Relaxed structures from a DFT study of the midpoint of the slip by 1/6[11-2] on (111) in a random fcc Ag0.75Cu0.25 alloy

They can include metastable forms and reference structures, such as a clean host or a free molecule. Learned potentials proposed many of the starting structures, and made any amorphous part.

The alloy (54 Ag and 18 Cu atoms), relaxed in r2SCAN with the slip held at 50% of its length:
72
Lattice="8.4687 -4.8894 0 0 9.7788 0 -0.7057 0.4075 13.8941" pbc="T T T"
Ag 4.918 -1.176 1.249
Ag 7.868 -1.242 1.24
Ag 6.212 1.243 1.224
Ag 0.697 6.113 1.201
Ag 2.057 -1.164 1.294
Cu 0.803 1.251 1.256
Ag 2.248 3.525 1.258
Ag 7.64 3.726 1.323
Cu 3.478 1.18 1.369
Cu 4.946 3.683 1.413
Ag 3.522 6.115 1.391
Ag 6.312 6.125 1.394
Ag 7.768 -2.884 3.607
Ag 3.522 -0.575 3.622
Ag 6.345 -0.48 3.566
Ag 2.148 1.987 3.608
Ag 4.925 2.04 3.561
Ag 7.775 2.027 3.562
Ag 0.798 4.508 3.584
Cu 6.299 4.552 3.641
Cu 2.202 6.885 3.645
Ag 0.653 9.351 3.586
Ag 3.646 4.495 3.665
Cu 4.903 6.839 3.714
Ag 6.299 2.932 5.847
Cu 3.553 7.614 5.806
Ag 6.244 -2.112 5.908
Ag 2.121 0.377 5.93
Ag 4.884 0.429 5.9
Ag 7.747 0.361 5.895
Cu 3.561 2.898 5.939
Ag 2.24 5.242 5.928
Cu 4.974 5.32 5.868
Ag 0.788 7.675 5.86
Ag 7.735 -4.457 5.965
Ag 0.825 2.829 6.025
Ag 3.597 6.114 8.149
Cu 6.387 -3.675 8.187
Ag 7.771 -1.325 8.23
Ag 2.109 -1.198 8.209
Ag 4.921 -1.212 8.194
Ag 6.326 1.271 8.214
Ag 3.412 1.35 8.216
Ag 4.898 3.75 8.164
Ag 7.805 3.764 8.248
Ag 0.735 6.022 8.2
Cu 0.723 1.245 8.326
Cu 2.125 3.639 8.331
Ag 7.849 -2.922 10.514
Cu 0.769 -0.305 10.473
Ag 3.472 -0.325 10.542
Cu 2.072 2.09 10.502
Ag 7.805 2.052 10.502
Cu 3.45 4.43 10.477
Ag 6.345 4.488 10.517
Ag 2.161 6.909 10.481
Ag 4.969 6.878 10.475
Ag 6.337 -0.353 10.563
Ag 4.807 2.119 10.574
Ag 0.75 4.402 10.564
Ag 0.716 7.813 12.733
Ag 3.543 -1.998 12.812
Ag 6.364 -1.99 12.817
Cu 4.983 0.406 12.787
Cu 7.736 0.367 12.774
Ag 2.107 0.54 12.817
Ag 6.382 2.756 12.809
Ag 2.023 5.308 12.826
Ag 7.787 -4.419 12.877
Cu 0.628 2.893 12.855
Ag 4.889 5.25 12.879
Ag 3.465 2.873 12.972

The alloy (54 Ag and 18 Cu atoms), relaxed in r2SCAN with the slip held at 50% of its length:
72
Lattice="8.4687 -4.8894 0 0 9.7788 0 0 -0.8149 13.8852" pbc="T T T"
Cu 4.307 0.848 1.031
Ag 7.058 0.787 1.109
Cu 1.38 0.868 1.106
Ag 5.589 -1.534 1.195
Ag 2.772 -1.421 1.242
Ag 2.892 3.079 1.206
Ag 0.081 3.229 1.153
Ag 6.964 -4.069 1.335
Cu 5.633 3.134 1.273
Ag 8.354 3.31 1.322
Ag 1.455 5.727 1.322
Ag 4.217 5.643 1.459
Ag 2.865 0.789 3.39
Ag 7.058 -1.727 3.549
Ag 5.606 0.833 3.463
Ag 4.238 -1.871 3.617
Ag 0.057 0.76 3.569
Ag 8.415 0.827 3.6
Ag 1.482 3.314 3.6
Ag 4.348 3.333 3.606
Cu 6.987 3.394 3.628
Ag 1.393 8.054 3.629
Cu 2.886 5.647 3.769
Cu 5.647 5.612 3.773
Cu 4.255 1.66 5.846
Ag 6.965 1.724 5.816
Ag 6.978 -3.329 5.908
Ag 8.461 -0.864 5.901
Ag 2.84 -0.834 5.87
Ag 5.604 -0.784 5.85
Cu 5.666 4.113 5.866
Ag 1.47 6.446 5.917
Cu 4.263 6.401 5.858
Ag 1.542 1.591 5.968
Ag 2.957 4.002 5.952
Ag 8.437 4.093 5.957
Ag 5.58 2.531 8.11
Ag 5.641 -2.423 8.178
Ag 7.055 0.048 8.185
Ag 4.122 0.121 8.153
Ag 0.032 2.333 8.217
Ag 1.447 4.801 8.233
Ag 4.294 4.906 8.178
Cu 7.08 4.884 8.179
Ag 2.814 7.372 8.209
Cu 1.43 0.009 8.293
Cu 2.82 2.403 8.303
Ag 0.026 7.429 8.25
Cu 2.773 0.844 10.426
Cu 4.155 3.211 10.424
Ag 4.194 -1.552 10.524
Ag 0.084 0.734 10.488
Ag 5.56 0.871 10.467
Ag 7.008 3.278 10.488
Ag 0.037 5.738 10.537
Ag 2.849 5.706 10.527
Ag 5.666 5.687 10.487
Cu 1.46 8.225 10.47
Ag 7.065 -1.568 10.561
Ag 1.468 3.179 10.573
Ag 4.193 1.636 12.719
Ag 7.1 -3.183 12.802
Cu 5.651 -0.783 12.792
Ag 2.786 -0.703 12.753
Cu 1.404 1.637 12.795
Ag 7.017 1.592 12.814
Cu 0.022 4.053 12.803
Ag 1.383 6.54 12.837
Ag 4.237 6.564 12.848
Ag 0.002 9.006 12.84
Ag 2.765 4.05 12.862
Ag 5.594 4.059 12.873

The alloy (54 Ag and 18 Cu atoms), relaxed in r2SCAN with the slip held at 50% of its length:
72
Lattice="8.4687 -4.8894 0 0 9.7788 0 0.7057 0.4075 13.9001" pbc="T T T"
Cu 4.276 0.829 1.127
Ag 7.008 0.789 1.137
Ag 0.091 3.212 1.144
Ag 5.617 -1.596 1.229
Ag 2.783 -1.511 1.248
Cu 1.438 0.85 1.152
Ag 2.901 3.152 1.153
Cu 5.625 3.208 1.213
Ag 1.404 5.727 1.194
Ag 8.368 3.315 1.251
Ag 4.21 5.718 1.282
Ag 6.982 5.686 1.291
Ag 2.837 1.539 3.415
Ag 8.423 -3.325 3.511
Ag 7.084 -0.87 3.512
Ag 8.505 1.619 3.505
Ag 5.654 1.665 3.463
Ag 1.519 4.066 3.515
Ag 4.348 4.084 3.513
Cu 6.974 4.137 3.513
Cu 2.891 6.493 3.495
Ag 1.34 8.949 3.534
Ag 4.255 -0.964 3.595
Cu 5.621 6.463 3.665
Ag 7.695 2.934 5.789
Ag 3.645 5.279 5.849
Cu 6.341 5.278 5.768
Ag 2.185 7.672 5.822
Cu 4.981 -2.145 5.867
Ag 7.648 -2.144 5.931
Ag 3.533 0.391 5.891
Ag 6.289 0.412 5.87
Cu 4.993 2.918 5.895
Ag 0.683 5.231 5.888
Ag 0.705 0.448 5.996
Ag 2.273 2.834 5.984
Ag 6.316 3.757 8.105
Ag 4.997 6.11 8.127
Cu 7.788 -3.68 8.192
Ag 3.514 -1.189 8.188
Ag 6.331 -1.201 8.196
Ag 7.753 1.265 8.178
Ag 4.82 1.356 8.169
Ag 0.722 3.558 8.21
Ag 2.153 6.027 8.178
Ag 0.744 8.634 8.235
Cu 2.134 1.241 8.308
Cu 3.537 3.646 8.285
Cu 3.475 2.076 10.441
Cu 4.866 4.424 10.405
Ag 6.371 -2.886 10.463
Cu 2.169 -0.319 10.469
Ag 4.881 -0.313 10.529
Ag 0.784 1.967 10.493
Ag 6.27 2.097 10.472
Ag 2.161 4.404 10.533
Ag 7.747 4.489 10.482
Ag 0.749 6.942 10.515
Ag 3.563 6.927 10.481
Ag 7.752 -0.345 10.57
Ag 4.906 2.84 12.734
Ag 4.953 -1.974 12.818
Ag 7.795 -1.959 12.806
Cu 6.336 0.433 12.836
Ag 0.721 0.469 12.842
Ag 3.497 0.519 12.803
Ag 7.731 2.789 12.812
Cu 2.106 2.868 12.785
Cu 0.702 5.271 12.803
Ag 3.469 5.271 12.785
Ag 6.308 5.268 12.818
Ag 2.099 7.783 12.781

The alloy (54 Ag and 18 Cu atoms), relaxed in r2SCAN with the slip held at 50% of its length:
72
Lattice="8.4687 -4.8894 0 0 9.7788 0 -0.7057 0.4075 13.898" pbc="T T T"
Cu 4.258 0.819 1.097
Ag 7.014 0.785 1.089
Ag 0.105 3.207 1.125
Ag 5.62 -1.594 1.164
Ag 2.767 -1.53 1.204
Cu 1.463 0.846 1.157
Ag 2.91 3.148 1.176
Cu 5.618 3.237 1.187
Ag 1.398 5.728 1.226
Ag 8.349 3.31 1.251
Ag 4.205 5.726 1.29
Ag 6.995 5.697 1.302
Ag 7.076 -0.886 3.45
Ag 5.638 1.651 3.36
Ag 4.242 -0.977 3.494
Ag 0 1.589 3.526
Ag 2.852 1.558 3.47
Ag 1.497 4.072 3.537
Ag 4.346 4.098 3.539
Cu 6.999 4.153 3.546
Ag -0.008 6.523 3.522
Ag 1.356 8.933 3.508
Cu 5.615 6.445 3.591
Cu 2.903 6.474 3.565
Ag 5.631 0.063 5.715
Cu 4.261 2.43 5.703
Cu 5.665 4.961 5.729
Cu 4.263 7.165 5.67
Ag 6.914 -2.485 5.819
Ag 2.888 -0.067 5.79
Ag 6.958 2.581 5.758
Ag -0.013 4.867 5.811
Ag 1.537 7.256 5.796
Ag -0.013 0.034 5.893
Ag 2.942 4.779 5.881
Ag 1.469 2.413 6.034
Ag 4.951 -1.262 8.039
Ag 4.913 3.75 7.992
Ag 6.345 1.232 8.147
Ag 3.417 1.366 8.096
Cu 6.401 6.079 8.119
Ag 7.839 -1.347 8.188
Ag 2.053 -1.139 8.218
Ag 0.729 6.055 8.2
Ag 3.552 6.135 8.153
Ag 7.762 3.758 8.259
Cu 0.72 1.229 8.357
Cu 2.124 3.667 8.373
Ag 4.97 -2.861 10.42
Cu 2.078 2.063 10.44
Ag 4.852 2.106 10.424
Cu 3.473 4.438 10.416
Ag 7.841 -2.929 10.491
Ag 6.344 -0.357 10.512
Cu 0.752 -0.335 10.496
Ag 3.498 -0.318 10.474
Ag 7.787 2.05 10.513
Ag 6.302 4.5 10.468
Ag 2.144 6.926 10.493
Ag 0.748 4.403 10.559
Ag 3.495 2.844 12.721
Ag 7.782 -4.423 12.845
Ag 3.54 -1.974 12.782
Ag 6.394 -1.955 12.774
Cu 4.927 0.435 12.784
Cu 7.753 0.382 12.784
Ag 2.096 0.507 12.769
Ag 6.304 2.806 12.788
Cu 0.71 2.851 12.788
Ag 2.055 5.27 12.811
Ag 4.896 5.291 12.811
Ag 0.67 7.765 12.783

The alloy (54 Ag and 18 Cu atoms), relaxed in r2SCAN with the slip held at 50% of its length:
72
Lattice="8.4687 -4.8894 0 0 9.7788 0 0 -0.8149 13.8959" pbc="T T T"
Cu 4.274 0.83 1.12
Ag 7.018 0.788 1.109
Ag 0.09 3.209 1.082
Ag 2.895 3.151 1.143
Ag 5.62 -1.602 1.169
Ag 2.783 -1.533 1.214
Cu 1.453 0.851 1.154
Cu 5.625 3.22 1.197
Ag 8.37 3.33 1.232
Ag 1.397 5.736 1.178
Ag 6.98 -4.091 1.273
Ag 4.196 5.71 1.272
Ag 2.869 1.563 3.447
Ag 5.646 1.635 3.407
Ag 8.457 -3.306 3.475
Ag 4.243 -0.954 3.519
Ag 7.063 -0.886 3.459
Ag 1.369 -0.834 3.501
Ag 1.484 4.082 3.466
Ag 4.352 4.073 3.512
Cu 6.998 4.135 3.53
Ag 0.009 6.527 3.496
Cu 2.903 6.497 3.539
Cu 5.592 -3.345 3.588
Cu 4.255 -2.55 5.673
Cu 5.675 4.901 5.723
Ag 6.937 -2.523 5.785
Ag 8.455 -0.055 5.791
Ag 2.848 -0.033 5.835
Ag 5.601 0.034 5.797
Cu 4.267 2.492 5.817
Ag 6.993 2.525 5.753
Ag 2.939 4.84 5.764
Ag 1.5 7.279 5.792
Ag 8.444 -4.881 5.852
Ag 1.524 2.413 5.855
Cu 7.061 -4.105 8.005
Ag 4.292 5.756 7.951
Ag 5.632 -1.617 8.109
Cu 1.457 0.848 8.119
Ag 7.056 0.852 8.109
Ag 4.116 0.954 8.137
Ag 0.008 3.095 8.11
Cu 2.85 3.258 8.102
Ag 5.593 3.359 8.074
Ag 1.439 5.592 8.079
Ag 2.795 -1.599 8.176
Ag 0.04 8.241 8.195
Ag 0.056 0.775 10.331
Ag 1.487 3.192 10.445
Cu 4.157 3.183 10.382
Ag 2.879 5.704 10.423
Ag 5.674 5.691 10.358
Ag 4.185 -1.541 10.549
Ag 7.058 -1.539 10.543
Cu 2.739 0.808 10.471
Ag 5.56 0.858 10.479
Ag 7.023 3.248 10.506
Ag 0.053 5.745 10.491
Cu 1.447 8.23 10.544
Ag 7.087 -3.193 12.735
Cu 1.396 1.648 12.707
Ag 4.201 1.624 12.728
Ag 2.746 4.042 12.749
Cu 5.636 -0.794 12.817
Cu 8.467 -0.843 12.764
Ag 0.025 -0.724 12.799
Ag 2.803 -0.704 12.815
Ag 7.029 1.573 12.803
Ag 5.592 4.058 12.792
Ag 1.395 6.557 12.76
Ag 4.244 6.555 12.78

The alloy (54 Ag and 18 Cu atoms), relaxed in r2SCAN with the slip held at 50% of its length:
72
Lattice="8.4687 -4.8894 0 0 9.7788 0 0.7057 0.4075 13.8961" pbc="T T T"
Ag 5.609 -1.611 1.135
Cu 1.468 0.848 1.127
Cu 4.255 0.822 1.113
Ag 6.999 0.788 1.1
Ag 0.092 3.211 1.112
Ag 2.9 3.171 1.15
Ag 1.398 5.732 1.122
Ag 2.766 8.234 1.143
Cu 5.634 3.236 1.217
Ag 8.376 3.319 1.195
Ag 4.196 5.715 1.252
Ag 7.008 5.692 1.289
Ag 7.051 -0.895 3.446
Ag 2.861 1.574 3.435
Ag 5.632 1.63 3.389
Ag 8.475 -3.3 3.488
Ag 4.229 -0.968 3.478
Ag 8.472 1.627 3.454
Ag 1.493 4.1 3.474
Ag 4.355 4.088 3.515
Cu 7.005 4.135 3.514
Cu 2.91 6.486 3.521
Ag 1.365 8.94 3.455
Cu 5.605 6.437 3.582
Ag 6.995 2.521 5.711
Cu 5.679 4.912 5.721
Cu 4.26 7.214 5.666
Ag 1.49 7.264 5.734
Ag 6.955 -2.523 5.783
Ag 2.831 -0.02 5.775
Ag 5.594 0.03 5.763
Ag 8.453 -0.046 5.78
Cu 4.263 2.489 5.778
Ag 2.947 4.835 5.796
Ag 8.443 4.902 5.842
Ag 1.53 2.419 5.891
Ag 5.598 3.336 8.01
Ag 4.313 5.71 7.999
Cu 7.088 5.69 8.047
Ag 2.813 8.174 8.037
Ag 8.488 -1.718 8.114
Ag 5.633 -1.612 8.059
Ag 7.051 0.865 8.101
Ag 4.115 0.954 8.067
Ag 8.504 3.338 8.131
Ag 1.44 5.608 8.096
Cu 1.429 0.835 8.179
Cu 2.806 3.231 8.208
Ag 8.519 -3.331 10.339
Cu 4.161 3.982 10.276
Ag 2.887 6.519 10.311
Ag 5.672 6.479 10.342
Cu 1.457 9.084 10.307
Ag 7.032 -0.754 10.447
Ag 4.127 -0.734 10.365
Cu 2.765 1.681 10.363
Ag 5.568 1.661 10.426
Ag 7.018 4.074 10.38
Ag 8.559 1.669 10.465
Ag 1.49 4.024 10.547
Ag 2.041 7.75 12.635
Ag 4.927 -1.995 12.719
Ag 7.828 -1.966 12.749
Ag 3.402 5.209 12.666
Cu 6.344 0.439 12.802
Cu 9.094 0.388 12.794
Ag 0.769 0.469 12.768
Ag 3.56 0.534 12.76
Cu 2.134 2.812 12.799
Ag 7.705 2.829 12.8
Ag 4.942 2.894 12.758
Ag 6.345 5.324 12.843

The alloy (54 Ag and 18 Cu atoms), relaxed in r2SCAN with the slip held at 50% of its length:
72
Lattice="8.4691 -4.8896 0 0 9.7792 0 -0.7058 0.4075 13.8969" pbc="T T T"
Ag 6.383 -3.665 1.19
Ag 7.694 -1.297 1.228
Ag 2.091 3.486 1.232
Ag 4.909 3.596 1.2
Cu 0.806 1.194 1.259
Ag 7.855 3.676 1.331
Ag 0.685 6.081 1.34
Ag 3.519 6.103 1.309
Ag 2.243 -1.129 1.371
Cu 4.897 -1.133 1.394
Cu 3.617 1.175 1.378
Ag 6.318 1.245 1.413
Ag 4.933 -2.795 3.544
Cu 3.612 -0.336 3.541
Ag 7.829 -2.907 3.619
Ag 0.739 -0.421 3.642
Ag 6.306 -0.36 3.608
Ag 2.225 1.955 3.598
Cu 4.917 2.002 3.597
Cu 7.717 2.026 3.621
Ag 0.696 4.423 3.623
Ag 3.566 4.386 3.624
Ag 6.375 4.426 3.577
Ag 2.074 6.904 3.645
Ag 6.287 2.852 5.832
Ag 6.402 -2.063 5.905
Ag 3.483 -1.996 5.879
Ag 7.758 0.399 5.884
Ag 4.818 0.483 5.876
Cu 3.437 2.807 5.946
Ag 4.965 5.297 5.897
Ag 0.622 7.77 5.92
Cu 7.802 -4.392 5.992
Ag 2.033 0.492 5.973
Cu 0.732 2.778 5.968
Ag 2.117 5.139 5.977
Cu 2.099 3.463 8.1
Ag 7.865 -1.284 8.178
Ag 4.897 -1.189 8.235
Ag 6.308 1.217 8.218
Cu 0.708 1.264 8.179
Cu 3.427 1.286 8.17
Ag 4.817 3.597 8.158
Ag 7.725 3.772 8.238
Ag 0.712 6.111 8.234
Ag 3.506 6.128 8.242
Ag 2.052 -1.089 8.284
Ag 6.325 6.109 8.263
Ag 2.07 2.009 10.431
Cu 4.987 -2.854 10.541
Ag 7.737 -2.922 10.528
Cu 0.632 -0.354 10.517
Ag 7.768 2.149 10.54
Ag 0.741 4.452 10.495
Ag 3.564 4.478 10.479
Cu 6.368 4.516 10.499
Ag 6.336 -0.461 10.554
Ag 3.505 -0.383 10.561
Ag 4.912 2.062 10.555
Ag 2.164 6.981 10.576
Cu 6.441 -2.042 12.734
Ag 4.998 5.323 12.684
Ag 7.796 -4.393 12.846
Cu 0.663 2.847 12.804
Cu 3.442 2.845 12.826
Ag 6.315 2.895 12.844
Ag 2.169 5.216 12.83
Ag -0.651 5.252 12.808
Ag 3.694 -2.001 12.906
Ag 4.966 0.426 12.946
Ag 2.127 0.576 12.883
Ag 0.77 7.818 12.859

The alloy (54 Ag and 18 Cu atoms), relaxed in r2SCAN with the slip held at 50% of its length:
72
Lattice="8.4691 -4.8896 0 0 9.7792 0 0 -0.8149 13.8993" pbc="T T T"
Ag 2.836 3.029 1.132
Ag 0.009 3.161 1.102
Ag 5.613 3.203 1.148
Ag 7.043 -4.03 1.166
Cu 5.635 -1.612 1.226
Cu 1.427 0.806 1.179
Ag 4.223 5.723 1.224
Ag 0.06 8.222 1.211
Ag 2.943 -1.497 1.285
Cu 4.338 0.768 1.289
Ag 1.387 5.688 1.315
Ag 7.034 0.761 1.443
Cu 4.313 -1.582 3.549
Ag 6.998 -1.5 3.489
Ag 2.891 0.748 3.505
Ag 0.067 0.766 3.588
Cu 5.562 0.779 3.646
Ag 1.393 3.24 3.562
Ag 4.273 3.161 3.609
Ag 7.093 3.165 3.576
Ag 5.656 5.759 3.583
Ag 1.444 8.075 3.63
Cu 0 5.691 3.677
Ag 2.829 5.67 3.657
Ag 6.99 1.627 5.845
Ag 7.115 -3.27 5.878
Ag 5.534 -0.756 5.863
Ag 8.458 -0.834 5.852
Ag 2.74 -0.715 5.925
Cu 1.433 1.563 5.938
Cu 4.14 1.58 5.917
Ag 5.671 4.072 5.891
Ag 1.332 6.547 5.929
Ag 4.19 6.563 5.896
Ag 2.817 3.908 5.955
Cu 0.036 9.06 5.971
Cu 4.127 0.067 8.143
Cu 2.802 2.246 8.08
Ag 5.609 -2.418 8.235
Cu 1.416 0.046 8.15
Ag 7.016 -0.013 8.205
Ag 0.102 2.386 8.166
Ag 5.517 2.375 8.153
Ag 8.428 2.554 8.228
Ag 1.421 4.88 8.214
Ag 4.211 4.893 8.231
Ag 7.033 4.891 8.248
Ag 2.759 7.478 8.262
Ag 2.773 0.793 10.41
Ag 8.434 -4.126 10.52
Ag 4.206 -1.595 10.539
Ag 5.627 0.834 10.53
Ag 1.437 3.235 10.496
Ag 4.271 3.255 10.487
Cu 7.07 3.3 10.489
Ag 2.875 5.748 10.542
Cu 5.698 5.681 10.539
Ag 0.017 5.806 10.51
Cu 1.341 8.211 10.486
Ag 7.033 -1.689 10.568
Ag 5.694 4.093 12.712
Cu 7.078 -3.253 12.785
Ag 4.375 -3.234 12.835
Ag 0.052 -0.739 12.786
Cu 1.394 1.624 12.773
Cu 4.216 1.626 12.777
Ag 7.068 1.662 12.798
Ag 2.836 3.983 12.841
Ag 0.014 4.053 12.827
Ag 1.502 6.58 12.825
Ag 2.843 -0.643 12.877
Ag 5.659 -0.771 12.96

The alloy (54 Ag and 18 Cu atoms), relaxed in r2SCAN with the slip held at 50% of its length:
72
Lattice="8.4691 -4.8896 0 0 9.7792 0 0.7058 0.4075 13.8971" pbc="T T T"
Ag 2.791 3.061 1.088
Ag 5.563 3.172 1.13
Ag 7.047 5.72 1.128
Ag 8.445 -1.712 1.153
Cu 5.677 -1.556 1.221
Cu 1.423 0.788 1.215
Ag 4.227 5.686 1.203
Ag 0.091 8.177 1.221
Ag 2.963 -1.516 1.301
Cu 4.319 0.765 1.303
Ag 7.05 0.837 1.306
Ag 1.421 5.691 1.282
Cu 4.376 -0.701 3.434
Ag 2.893 1.545 3.448
Ag 7.018 3.95 3.418
Ag 5.641 6.605 3.41
Ag 8.493 -3.355 3.531
Ag 7.054 -0.75 3.536
Cu 5.614 1.599 3.517
Cu 8.43 1.62 3.503
Ag 1.437 3.994 3.557
Ag 4.265 3.988 3.552
Ag 2.821 6.533 3.604
Ag 1.416 8.943 3.617
Ag 4.886 -2.003 5.797
Ag 7.774 2.905 5.821
Ag 0.662 5.308 5.821
Ag 6.345 5.284 5.799
Ag 7.808 -2.064 5.883
Ag 3.452 0.462 5.884
Ag 6.244 0.524 5.881
Cu 2.138 2.752 5.947
Cu 4.815 2.783 5.906
Cu 0.763 0.512 6.011
Ag 3.483 5.112 5.956
Ag 2.088 7.769 5.992
Cu 2.132 1.263 8.142
Cu 4.824 1.293 8.135
Cu 3.504 3.461 8.082
Ag 0.8 3.602 8.148
Ag 6.222 3.6 8.095
Ag 7.721 -3.678 8.223
Ag 6.309 -1.188 8.207
Ag 7.732 1.22 8.198
Ag 2.125 6.084 8.223
Ag 4.916 6.131 8.174
Ag 3.482 -1.073 8.263
Ag 0.674 8.669 8.254
Ag 3.475 2.012 10.414
Ag 4.977 4.487 10.433
Cu 6.4 -2.87 10.514
Ag 4.914 -0.367 10.538
Cu 2.056 -0.349 10.491
Ag 0.662 1.976 10.505
Ag 6.332 2.072 10.5
Ag 2.136 4.444 10.485
Cu 7.773 4.522 10.477
Ag 0.729 7.02 10.513
Ag 3.592 6.973 10.524
Ag 7.736 -0.468 10.551
Cu 4.913 2.856 12.742
Ag 6.398 5.311 12.679
Ag 5.093 -2.011 12.837
Cu 7.796 -2.029 12.784
Ag 0.765 0.471 12.78
Cu 2.072 2.842 12.77
Ag 7.776 2.896 12.776
Ag 3.55 5.208 12.796
Ag 0.723 5.256 12.816
Ag 2.222 7.801 12.812
Ag 6.349 0.463 12.92
Ag 3.544 0.585 12.898

The alloy (54 Ag and 18 Cu atoms), relaxed in r2SCAN with the slip held at 50% of its length:
72
Lattice="8.4691 -4.8896 0 0 9.7792 0 -0.7058 0.4075 13.9048" pbc="T T T"
Ag 2.81 3.063 1.097
Ag -0.012 3.181 1.116
Ag 7.055 -4.046 1.155
Cu 5.662 -1.578 1.196
Ag 2.95 -1.53 1.229
Cu 1.437 0.796 1.206
Ag 5.591 3.184 1.152
Ag 1.407 5.694 1.228
Ag 4.237 5.694 1.193
Ag 0.059 8.173 1.204
Cu 4.307 0.762 1.287
Ag 7.044 0.828 1.262
Ag 5.624 -3.191 3.449
Cu 4.32 -0.76 3.389
Ag 1.446 -0.833 3.514
Ag 7.025 -0.784 3.457
Ag 2.932 1.549 3.486
Ag 0.073 1.584 3.538
Cu 5.629 1.587 3.462
Ag 1.415 4.018 3.519
Ag 4.264 3.993 3.54
Ag 7.084 4.022 3.488
Cu -0.061 6.505 3.5
Ag 2.77 6.5 3.537
Ag 5.538 0.042 5.693
Ag 6.961 2.437 5.723
Ag 7.129 -2.487 5.817
Ag 4.19 -2.411 5.761
Cu 4.149 2.387 5.802
Ag -0.014 4.881 5.764
Ag 5.685 4.898 5.811
Ag 1.304 7.391 5.813
Cu 0.052 0.098 5.862
Ag 2.752 0.089 5.855
Cu 1.433 2.393 5.938
Ag 2.809 4.739 5.91
Ag 6.311 1.201 8.149
Cu 0.753 1.255 8.093
Cu 3.399 1.32 8.114
Ag 4.823 3.591 8.092
Ag 7.738 3.763 8.127
Ag 7.85 -1.292 8.189
Ag 4.881 -1.176 8.192
Ag 2.035 -1.092 8.241
Cu 2.086 3.5 8.157
Ag 0.734 6.065 8.177
Ag 3.517 6.131 8.202
Ag 6.314 6.117 8.27
Ag 2.063 2.011 10.417
Cu 4.991 -2.864 10.529
Ag 7.729 -2.904 10.53
Ag 6.316 -0.467 10.535
Ag 3.484 -0.373 10.513
Cu 0.619 -0.348 10.452
Ag 4.919 2.055 10.479
Ag 7.779 2.142 10.451
Ag 0.736 4.459 10.484
Ag 3.59 4.483 10.453
Cu 6.387 4.512 10.461
Ag 2.17 6.967 10.512
Ag 5.004 5.313 12.695
Ag 3.673 -2.02 12.811
Cu 6.378 -2.024 12.787
Ag 7.776 0.372 12.782
Ag -0.645 0.478 12.793
Cu 0.676 2.85 12.776
Cu 3.516 2.853 12.757
Ag 6.357 2.891 12.751
Ag 2.147 5.206 12.798
Ag 0.788 7.804 12.776
Ag 4.928 0.451 12.902
Ag 2.131 0.587 12.878

The alloy (54 Ag and 18 Cu atoms), relaxed in r2SCAN with the slip held at 50% of its length:
72
Lattice="8.4691 -4.8896 0 0 9.7792 0 0 -0.8149 13.8991" pbc="T T T"
Ag 7.035 -4.029 1.144
Ag 8.462 -1.709 1.075
Ag 2.816 3.04 1.068
Ag 5.594 3.179 1.141
Cu 5.665 -1.565 1.192
Ag 2.95 -1.522 1.246
Cu 1.432 0.792 1.206
Ag 7.059 0.83 1.232
Ag 1.405 5.695 1.216
Ag 4.219 5.679 1.198
Ag 0.051 8.189 1.204
Cu 4.329 0.754 1.281
Ag 5.603 -3.182 3.445
Cu 4.325 -0.758 3.4
Ag 7.026 -0.774 3.434
Cu 5.646 1.588 3.448
Ag 1.432 -0.839 3.529
Ag 2.942 1.536 3.477
Ag 0.066 1.582 3.521
Cu 8.417 1.626 3.479
Ag 1.425 4.006 3.476
Ag 4.267 3.977 3.523
Ag 7.075 4.038 3.477
Ag 2.765 6.503 3.542
Ag 5.527 0.072 5.697
Ag 7 2.454 5.703
Ag 0.014 4.885 5.714
Ag 7.091 -2.456 5.77
Ag 4.165 -2.42 5.802
Ag 2.74 0.067 5.849
Cu 1.45 2.373 5.828
Cu 4.154 2.398 5.825
Ag 5.665 4.895 5.799
Ag 1.316 7.376 5.844
Cu 0.028 0.08 5.892
Ag 2.837 4.732 5.87
Ag 7.037 0.806 8.025
Cu 1.389 0.897 7.995
Cu 4.125 0.897 7.994
Cu 2.803 3.03 7.976
Ag 0.067 3.213 8.02
Ag 5.564 3.169 8.046
Ag 7.028 -4.053 8.139
Ag 5.564 -1.535 8.085
Ag 1.448 5.659 8.116
Ag 2.737 -1.485 8.231
Ag 8.436 3.335 8.228
Ag 4.241 5.673 8.209
Ag 2.791 0.776 10.348
Ag 5.6 0.857 10.4
Ag 8.45 0.953 10.446
Ag 1.447 3.251 10.381
Ag 4.254 3.31 10.398
Ag 7.039 -1.703 10.468
Ag 0.008 0.743 10.455
Cu 7.042 3.342 10.48
Ag 4.225 -1.665 10.552
Cu 5.727 5.672 10.554
Ag 2.835 5.752 10.551
Cu 1.366 8.163 10.578
Cu 7.094 -3.248 12.733
Cu 1.394 1.633 12.714
Cu 4.231 1.632 12.708
Ag 7.052 1.672 12.728
Ag 0.024 4.033 12.726
Ag 5.683 4.076 12.694
Ag 4.384 -3.252 12.844
Ag 0.048 -0.717 12.786
Ag 2.84 3.965 12.775
Ag 1.484 6.582 12.811
Ag 5.652 -0.771 12.865
Ag 2.843 -0.625 12.87
